Relaxed surfaces of Fr3WSe3As (Pnma)

Miller indices refer to the conventional cell with roughly a = 10.5 Å, b = 12.2 Å, c = 10.4 Å. A slab's termination, or an adsorbate's site, needn't be the most stable one. Unless it was free, the lattice is the bulk crystal's, which may come from another functional.

A (010) slab (4 As, 12 Fr, 12 Se and 4 W atoms), relaxed in r2SCAN:
32
Lattice="10.5075 0 0 0 10.4014 0 0 0 27.9384" pbc="T T F"
Fr 0.401 2.181 8.444
Fr 5.655 3.02 8.444
Se 1.622 5.622 9.065
Se 6.876 9.98 9.065
W 8.107 0.314 10.926
As 2.986 2.59 10.87
As 8.24 2.61 10.87
W 2.854 4.887 10.926
Se 5.064 5.759 10.871
Fr 8.895 6.378 10.936
Fr 3.642 9.224 10.936
Se 10.318 9.843 10.871
Se 1.814 5.544 12.949
Se 7.068 10.058 12.949
Fr 0.398 2.126 13.492
Fr 5.652 3.075 13.492
Fr 4.856 7.326 14.446
Fr 10.109 8.276 14.446
Se 3.44 0.343 14.989
Se 8.694 4.858 14.989
Fr 6.866 1.177 17.002
Fr 1.612 4.023 17.002
W 7.654 5.515 17.012
W 2.4 10.087 17.012
Se 0.189 0.559 17.067
Se 5.443 4.642 17.067
As 2.267 7.791 17.068
As 7.521 7.811 17.068
Se 3.632 0.422 18.874
Se 8.885 4.779 18.874
Fr 4.853 7.381 19.495
Fr 10.107 8.221 19.495

A (011) slab (8 As, 24 Fr, 24 Se and 8 W atoms), relaxed in r2SCAN:
64
Lattice="10.5075 0 0 0 16.0518 0 0 0 31.8549" pbc="T T F"
Se 1.594 7.447 8.563
Se 3.66 15.473 8.563
Se 0.193 0.814 9.638
Se 5.061 8.84 9.638
Fr 6.734 1.083 9.652
Fr 9.027 9.109 9.652
Fr 5.476 5.16 9.986
Fr 10.285 13.186 9.986
W 2.404 0.302 10.334
W 2.849 8.328 10.334
Fr 0.602 4.434 10.45
Fr 4.652 12.46 10.45
Se 3.474 2.219 11.253
Se 1.78 10.245 11.253
As 8.285 6.467 11.955
As 2.957 6.743 11.993
As 7.476 14.492 11.955
As 2.297 14.769 11.993
Se 7.01 3.06 12.924
Se 8.751 11.086 12.924
Fr 10.032 0.779 13.362
Fr 5.729 8.805 13.362
W 8.165 4.978 13.686
W 7.596 13.003 13.686
Fr 4.85 0.194 14.083
Fr 0.404 8.22 14.083
Se 10.368 4.411 14.355
Se 5.394 12.437 14.355
Fr 3.659 4.197 14.617
Fr 1.595 12.223 14.617
Se 7.05 6.005 15.498
Se 8.711 14.031 15.498
Se 1.796 0.424 16.357
Se 3.458 8.45 16.357
Fr 8.913 2.233 17.238
Fr 6.848 10.259 17.238
Se 5.114 2.018 17.5
Se 0.14 10.044 17.5
Fr 10.104 6.235 17.772
Fr 5.658 14.261 17.772
W 2.911 1.452 18.169
W 2.343 9.478 18.169
Fr 4.778 5.65 18.493
Fr 0.476 13.676 18.493
Se 1.756 3.369 18.931
Se 3.498 11.395 18.931
As 7.551 7.712 19.862
As 2.223 7.989 19.9
As 8.211 15.738 19.862
As 3.031 16.015 19.9
Se 8.728 4.21 20.602
Se 7.033 12.236 20.602
Fr 5.855 1.996 21.405
Fr 9.906 10.021 21.405
W 7.658 6.127 21.521
W 8.103 14.153 21.521
Fr 0.223 1.269 21.868
Fr 5.031 9.295 21.868
Fr 1.48 5.346 22.203
Se 5.446 5.616 22.217
Fr 3.773 13.372 22.203
Se 10.315 13.642 22.217
Se 8.914 7.008 23.292
Se 6.848 15.034 23.292

A (021) slab (8 As, 24 Fr, 24 Se and 8 W atoms), relaxed in r2SCAN with the first 34 atoms held:
64
Lattice="10.5075 0 0 0 24.1294 0 0 0 31.1081" pbc="T T F"
W 8.167 16.881 12.819
W 2.34 4.475 13.019
Se 10.375 16.122 13.265
Fr 3.679 15.888 13.402
Se 1.776 11.645 13.62
Fr 5.733 20.626 13.59
Fr 0.479 19.876 14.032
Se 8.731 22.885 14.105
As 2.213 2.51 14.174
As 7.467 2.298 14.299
Se 3.478 6.053 14.368
Fr 5.733 9.062 14.442
Fr 0.479 8.311 14.883
Se 7.03 17.292 14.853
Fr 8.933 13.049 15.071
Se 5.121 12.816 15.208
W 7.594 0.333 15.454
W 2.913 12.056 15.654
Se 5.386 23.703 15.9
Fr 1.575 23.469 16.037
Fr 10.028 4.078 16.225
Se 3.478 19.226 16.255
Fr 4.774 3.327 16.667
Se 7.03 6.337 16.74
As 3.04 10.091 16.809
As 8.294 9.879 16.934
Se 1.776 13.634 17.003
Fr 10.028 16.643 17.077
Se 8.731 0.744 17.488
Fr 4.774 15.892 17.518
Fr 6.828 20.63 17.706
Se 0.132 20.397 17.843
W 8.167 7.914 18.089
W 2.34 19.637 18.289
Se 1.533 20.597 8.53
Fr 5.726 18.056 9.283
Fr 0.464 17.237 9.735
Se 5.048 21.7 9.897
Fr 9.036 22.002 10.176
W 2.86 20.96 10.432
Se 3.546 4.078 11.05
Se 6.988 15.325 11.523
As 3.037 18.955 11.54
As 8.301 18.847 11.627
Fr 10.155 1.556 11.918
Se 1.807 22.515 11.895
Fr 4.669 0.703 12.141
Se 0.127 5.218 12.588
Fr 6.679 5.33 12.603
Fr 3.829 7.059 18.506
Se 10.381 7.171 18.521
Fr 5.838 11.686 18.967
Fr 0.352 10.833 19.19
Se 8.7 14.003 19.213
As 2.206 17.672 19.481
As 7.47 17.564 19.568
Se 3.519 21.194 19.585
Se 6.961 8.311 20.058
W 7.648 15.559 20.676
Fr 1.471 14.517 20.932
Se 5.46 14.818 21.211
Fr 10.044 19.281 21.373
Fr 4.781 18.462 21.825
Se 8.975 15.921 22.578

A (110) slab (8 As, 24 Fr, 24 Se and 8 W atoms), relaxed in r2SCAN:
64
Lattice="10.4014 0 0 0 16.1207 0 0 0 32.5012" pbc="T T F"
Se 9.575 8.921 8.521
Se 1.576 2.36 8.974
Fr 1.909 6.652 9.495
Fr 6.311 10.251 9.764
As 2.333 10.54 9.818
As 8.33 2.963 9.953
Se 9.47 12.525 9.97
W 0.071 10.385 10.14
Fr 2.226 14.365 10.131
Fr 7.369 15.525 10.234
W 0.034 2.521 10.734
Fr 8.247 6.464 10.893
Fr 4.425 3.272 11.299
Se 10.327 0.462 11.923
Se 4.665 6.979 12.137
Se 0.717 4.282 12.205
Se 10.03 9.468 12.299
Se 5.851 12.711 12.31
Fr 3.029 10.318 13.426
Se 5.623 0.267 13.503
Fr 9.387 13.471 13.709
As 2.7 14.022 13.915
W 4.976 14.151 13.974
Fr 8.263 2.786 14.235
W 5.375 6.391 14.337
As 7.651 6.486 14.395
Fr 2.211 1.539 14.468
Fr 7.399 10.164 14.946
Se 4.744 4.197 14.952
Fr 0.942 6.884 14.987
Se 4.52 7.912 15.941
Se 5.725 13.448 16.109
Se 0.524 10.523 16.392
Se 9.72 16.059 16.56
Fr 6.143 0.967 17.514
Se 9.945 3.653 17.55
Fr 2.198 13.807 17.555
Fr 7.411 6.311 18.033
As 2.45 1.364 18.106
W 0.175 1.459 18.164
Fr 3.063 5.065 18.266
W 10.177 9.819 18.527
As 7.9 9.948 18.587
Fr 4.186 10.5 18.793
Se 0.423 7.583 18.999
Fr 8.23 13.653 19.075
Se 0.651 11.259 20.191
Se 4.829 14.503 20.203
Se 5.918 3.568 20.296
Se 9.866 0.871 20.364
Se 5.127 7.388 20.578
Fr 9.625 4.578 21.202
Fr 3.046 1.386 21.609
W 5.235 5.329 21.767
Fr 2.168 8.446 22.267
Fr 7.427 9.606 22.37
W 5.272 13.586 22.361
As 3.129 4.887 22.548
Se 4.269 11.446 22.531
As 7.534 13.431 22.683
Fr 1.11 13.72 22.737
Fr 7.11 1.198 23.006
Se 6.776 5.49 23.527
Se 4.374 15.05 23.98
